Relaxed surfaces of CaMoN3 (C2/m)

Miller indices refer to the conventional cell with roughly a = 12.3 Å, b = 3.7 Å, c = 6.4 Å, beta = 104.7°. A slab's termination, or an adsorbate's site, needn't be the most stable one. Unless it was free, the lattice is the bulk crystal's, which may come from another functional.

A (100) slab (6 Ca, 6 Mo and 18 N atoms), relaxed in r2SCAN with the first 13 atoms held:
30
Lattice="3.6932 0 0 0 6.3777 0 0 0 31.3725" pbc="T T F"
Ca 0 1.517 12.007
N 1.847 2.56 13.438
N 1.847 3.925 13.502
Ca 0 4.968 14.932
N 1.847 0.106 15.322
Mo 1.847 1.865 15.258
N 0 2.594 15.583
N 1.847 2.324 17.284
N 0 4.812 17.545
Mo 0 3.052 17.609
Ca 1.847 6.327 17.935
N 0 0.992 19.366
N 0 2.358 19.429
N 0 5.608 7.221
N 0 4.519 7.608
Ca 1.847 0.269 8.993
N 0 1.68 9.327
Mo 0 3.464 9.404
N 1.847 4.235 9.597
N 0 3.834 11.379
N 1.847 0.003 11.59
Mo 1.847 4.62 11.686
Ca 1.847 3.463 20.63
Mo 0 0.373 21.334
N 1.847 1.163 21.334
N 0 4.972 21.322
Mo 1.847 1.313 23.306
N 1.847 3.082 23.541
N 0 0.55 23.617
Ca 0 4.458 23.628

A (100) slab (12 Ca, 12 Mo and 36 N atoms), relaxed in r2SCAN with the first 28 atoms held:
60
Lattice="7.3699 0 0 3.6684 6.3921 0 0 0 32.8671" pbc="T T F"
Ca 1.313 0.76 12.007
Ca 6.832 3.956 12.007
N 8.66 2.881 13.438
N 6.809 6.077 13.438
N 4.322 0.369 13.502
N 2.472 3.565 13.502
Ca 4.299 2.49 14.932
Ca 9.818 5.686 14.932
N 6.536 1.651 15.322
Mo 8.058 2.533 15.258
N 4.685 4.847 15.322
Mo 6.208 5.729 15.258
N 2.245 1.3 15.583
N 7.764 4.496 15.583
N 8.455 2.762 17.284
N 6.604 5.958 17.284
N 4.164 2.411 17.545
N 9.683 5.607 17.545
Mo 2.642 1.53 17.609
Mo 8.161 4.726 17.609
Ca 6.401 1.573 17.935
Ca 4.55 4.769 17.935
N 0.859 0.497 19.366
N 2.04 1.182 19.429
N 6.378 3.693 19.366
N 7.56 4.378 19.429
Ca 3.868 0.106 20.86
Ca 2.017 3.302 20.86
N 9.469 5.483 7.482
N 10.469 6.065 7.778
Ca 6.819 1.74 9.095
Ca 4.899 5.051 9.099
N 4.579 0.662 9.347
N 7.072 4.1 9.335
Mo 8.624 5.002 9.323
N 2.851 3.648 9.355
N 1.534 0.891 9.58
Mo 3.068 1.781 9.652
N 8.834 5.113 11.414
N 3.278 1.898 11.549
Mo 4.922 0.665 11.605
N 6.421 1.576 11.574
Mo 3.029 3.937 11.614
N 4.564 4.785 11.579
Mo 0.259 0.201 21.262
N 4.285 2.473 21.289
Mo 5.821 3.321 21.253
N 5.571 5.36 21.318
N 9.798 5.682 21.293
N 7.385 2.145 21.453
Mo 5.781 5.477 23.215
N 7.315 6.367 23.287
N 0.602 0.204 23.52
Mo 7.595 2.256 23.544
N 9.147 3.159 23.532
N 5.999 3.611 23.513
Ca 3.951 2.207 23.768
Ca 9.4 5.518 23.773
N 5.75 1.194 25.089
N 6.75 1.775 25.385

A (111) slab (8 Ca, 8 Mo and 24 N atoms), relaxed in r2SCAN:
40
Lattice="6.4036 0 0 0.4962 7.3532 0 0 0 25.9074" pbc="T T F"
N 1.351 2.26 7.439
N 1.09 5.419 7.826
N 5.15 3.478 7.959
Ca 0.08 0.342 8.275
N 4.707 2.258 8.346
Mo 0.549 3.887 8.447
Mo 2.758 1.951 8.588
Ca 3.439 5.361 8.723
N 2.43 0.325 9.269
N 2.313 3.412 9.675
N 6.452 4.209 10.449
N 6.274 7.328 10.613
N 3.911 5.372 11.147
Ca 5.207 2.285 11.257
Mo 5.795 5.825 11.416
Ca 1.788 0.021 11.59
Mo 1.731 3.805 11.586
N 3.626 4.25 11.868
N 1.243 2.295 12.348
N 1.097 5.404 12.518
N 5.32 6.158 13.39
N 4.678 1.913 13.559
N 2.791 7.311 14.039
Mo 4.19 0.403 14.321
Ca 4.133 4.187 14.318
Mo 0.622 5.736 14.491
Ca 0.714 1.923 14.651
N 2.506 6.189 14.761
N 6.547 4.233 15.294
N 6.369 7.352 15.458
N 3.608 0.796 16.233
N 3.491 3.882 16.639
Ca 2.978 6.2 17.184
Mo 3.163 2.257 17.319
Mo 5.372 0.321 17.461
N 1.214 1.95 17.562
Ca 5.841 3.866 17.632
N 0.771 0.73 17.948
N 5.327 6.142 18.082
N 4.57 1.948 18.468

A (40-1) slab (8 Ca, 8 Mo and 24 N atoms), relaxed in r2SCAN:
40
Lattice="3.6932 0 0 1.8466 12.6613 0 0 0 25.6076" pbc="T T F"
N 1.847 10.262 7.203
Mo 3.693 9.816 7.759
N 3.693 4.983 8.128
N 3.693 0.659 8.286
Ca 1.847 2.137 8.316
N 3.693 3.788 8.502
N 3.693 8.221 8.505
Ca 1.847 6.635 8.745
Mo 1.847 11.688 8.898
N 3.693 10.919 9.346
N 1.847 4.764 10.379
Mo 3.693 3.951 10.537
Ca 3.693 9.083 10.909
N 1.847 11.951 10.954
N 1.847 7.604 11.208
N 3.693 2.385 11.373
N 1.847 10.832 11.584
Ca 1.847 0.823 11.824
Mo 1.847 6.007 11.979
N 3.693 5.272 12.192
N 3.693 11.634 13.415
Mo 1.847 10.899 13.629
Ca 3.693 3.422 13.783
N 1.847 6.075 14.023
N 1.847 1.86 14.235
N 1.847 9.303 14.4
N 1.847 4.956 14.653
Ca 3.693 7.824 14.699
Mo 1.847 0.294 15.071
N 1.847 12.143 15.228
N 3.693 5.988 16.262
Mo 1.847 5.219 16.709
Ca 1.847 10.271 16.862
N 1.847 0.457 17.105
N 3.693 8.686 17.103
Ca 3.693 2.108 17.292
N 1.847 3.587 17.322
N 3.693 11.924 17.48
Mo 3.693 7.091 17.849
N 1.847 6.645 18.405

A (20-1) slab (6 Ca, 6 Mo and 18 N atoms), relaxed in r2SCAN:
30
Lattice="3.6932 0 0 1.8466 7.6339 0 0 0 29.0409" pbc="T T F"
Ca 1.847 5.41 7.7
N 3.693 6.872 7.698
N 3.693 4.128 8.428
N 3.693 1.115 8.827
Mo 1.847 0.364 9.041
Mo 3.693 2.916 9.68
N 1.847 2.511 10.23
N 3.693 7.032 10.597
Ca 1.847 5.771 11.435
N 3.693 3.883 11.604
Ca 1.847 1.226 12.298
N 3.693 3.13 12.595
N 1.847 7.622 13.265
N 1.847 4.697 13.743
Mo 3.693 4.298 14.395
Mo 1.847 6.548 14.646
N 3.693 6.149 15.298
N 3.693 3.224 15.776
N 3.693 0.082 16.446
Ca 1.847 1.986 16.743
N 1.847 6.963 17.437
Ca 3.693 5.075 17.606
N 1.847 3.814 18.444
N 1.847 0.701 18.811
Mo 3.693 0.296 19.361
Mo 1.847 2.848 20
N 3.693 2.097 20.214
N 1.847 6.718 20.613
N 1.847 3.974 21.343
Ca 3.693 5.436 21.341

A (100) slab (24 Ca, 24 Mo and 72 N atoms), relaxed in r2SCAN with the first 56 atoms held:
120
Lattice="6.3777 0 0 0 14.773 0 0 0 32.8671" pbc="T T F"
Ca 1.517 0 12.007
Ca 1.517 3.693 12.007
Ca 1.517 7.386 12.007
Ca 1.517 11.08 12.007
N 2.56 1.847 13.438
N 2.56 5.54 13.438
N 2.56 9.233 13.438
N 2.56 12.926 13.438
N 3.925 1.847 13.502
N 3.925 5.54 13.502
N 3.925 9.233 13.502
N 3.925 12.926 13.502
Ca 4.968 0 14.932
Ca 4.968 3.693 14.932
Ca 4.968 7.386 14.932
Ca 4.968 11.08 14.932
N 0.106 1.847 15.322
Mo 1.865 1.847 15.258
N 0.106 5.54 15.322
Mo 1.865 5.54 15.258
N 0.106 9.233 15.322
Mo 1.865 9.233 15.258
N 0.106 12.926 15.322
Mo 1.865 12.926 15.258
N 2.594 0 15.583
N 2.594 3.693 15.583
N 2.594 7.386 15.583
N 2.594 11.08 15.583
N 2.324 1.847 17.284
N 2.324 5.54 17.284
N 2.324 9.233 17.284
N 2.324 12.926 17.284
N 4.812 0 17.545
N 4.812 3.693 17.545
N 4.812 7.386 17.545
N 4.812 11.08 17.545
Mo 3.052 0 17.609
Mo 3.052 3.693 17.609
Mo 3.052 7.386 17.609
Mo 3.052 11.08 17.609
Ca 6.327 1.847 17.935
Ca 6.327 5.54 17.935
Ca 6.327 9.233 17.935
Ca 6.327 12.926 17.935
N 0.992 0 19.366
N 2.358 0 19.429
N 0.992 3.693 19.366
N 2.358 3.693 19.429
N 0.992 7.386 19.366
N 2.358 7.386 19.429
N 0.992 11.08 19.366
N 2.358 11.08 19.429
Ca 3.4 1.847 20.86
Ca 3.4 5.54 20.86
Ca 3.4 9.233 20.86
Ca 3.4 12.926 20.86
N 0.139 14.385 5.646
N 0.017 7.627 5.74
N 0.13 8.057 6.747
N 0.232 13.999 6.672
N 5.844 11.045 6.997
N 5.328 11.07 8.042
Ca 0.45 9.294 9.091
Ca 0.451 12.868 9.078
Ca 0.433 1.852 9.167
Ca 0.434 5.542 9.169
N 4.354 1.862 9.256
N 4.353 5.538 9.272
N 4.323 13.094 9.33
N 1.783 0.029 9.442
N 1.83 3.696 9.372
N 1.783 7.365 9.449
N 4.322 9.076 9.354
N 1.944 11.087 9.376
Mo 3.72 11.098 9.423
Mo 3.615 3.693 9.53
Mo 3.572 0.055 9.577
Mo 3.572 7.342 9.583
N 3.788 0.006 11.52
Mo 4.578 1.861 11.549
N 6.349 1.856 11.499
N 3.813 3.696 11.525
N 6.353 5.529 11.505
N 3.786 7.382 11.521
N 6.366 9.245 11.547
N 3.879 11.075 11.465
N 6.361 12.915 11.531
Mo 4.582 5.523 11.561
Mo 4.603 9.246 11.608
Mo 4.599 12.913 11.581
Mo 0.319 11.106 21.246
Mo 0.317 14.751 21.227
N 4.934 0 21.273
Mo 0.339 3.71 21.324
N 1.099 5.538 21.336
Mo 0.341 7.371 21.329
N 4.938 11.081 21.284
N 1.152 1.845 21.366
N 4.948 3.699 21.371
N 4.95 7.382 21.373
N 1.152 9.234 21.365
N 0.989 12.932 21.442
Mo 1.357 1.886 23.296
Mo 1.305 5.538 23.333
Mo 1.356 9.184 23.298
N 2.984 12.92 23.361
N 0.587 0.182 23.521
N 3.148 1.858 23.461
N 3.091 5.537 23.478
N 3.147 9.213 23.462
N 0.59 10.89 23.535
Mo 1.212 12.911 23.548
N 0.568 3.694 23.607
N 0.567 7.375 23.615
Ca 4.486 3.69 23.701
Ca 4.487 7.383 23.703
Ca 4.472 11.191 23.743
Ca 4.475 14.654 23.733
N 5.524 12.925 25.035
N 0.305 12.927 25.371

A (100) slab (12 Ca, 12 Mo and 36 N atoms), relaxed in r2SCAN:
60
Lattice="3.6932 0 0 0 12.7555 0 0 0 32.8671" pbc="T T F"
N 0 12.258 7.336
N 0 11.13 7.624
Ca 1.847 0.408 9.07
Ca 1.847 6.841 9.1
N 0 8.172 9.092
N 1.847 4.351 9.252
Mo 0 9.95 9.36
N 0 1.853 9.489
N 1.847 10.692 9.541
Mo 0 3.615 9.596
N 0 10.189 11.349
Mo 1.847 4.639 11.493
N 1.847 6.411 11.47
N 1.847 0.028 11.595
N 0 3.85 11.555
Mo 1.847 11.02 11.647
Ca 0 7.908 12.146
Ca 0 1.522 12.173
N 1.847 8.976 13.437
N 1.847 10.333 13.446
N 1.847 2.658 13.471
N 1.847 3.987 13.491
Ca 0 4.956 14.885
Ca 0 11.368 14.954
N 1.847 0.101 15.286
Mo 1.847 1.871 15.258
N 1.847 6.49 15.275
Mo 1.847 8.249 15.287
N 0 2.64 15.592
N 0 8.989 15.559
N 1.847 2.307 17.308
N 1.847 8.656 17.275
Mo 0 3.046 17.58
N 0 4.805 17.592
Mo 0 9.424 17.609
N 0 11.194 17.581
Ca 1.847 12.683 17.913
Ca 1.847 6.34 17.982
N 0 0.962 19.422
N 0 2.319 19.43
N 0 7.309 19.376
N 0 8.637 19.397
Ca 1.847 3.387 20.721
Ca 1.847 9.773 20.694
Mo 0 0.276 21.22
N 1.847 7.446 21.312
N 0 11.267 21.273
N 0 4.884 21.397
Mo 0 6.656 21.374
N 1.847 1.106 21.518
N 0 0.604 23.326
Mo 1.847 7.681 23.271
N 1.847 9.443 23.378
Mo 1.847 1.346 23.507
N 0 6.944 23.615
N 1.847 3.123 23.775
Ca 0 4.454 23.768
Ca 0 10.887 23.797
N 1.847 0.165 25.243
N 1.847 11.793 25.531
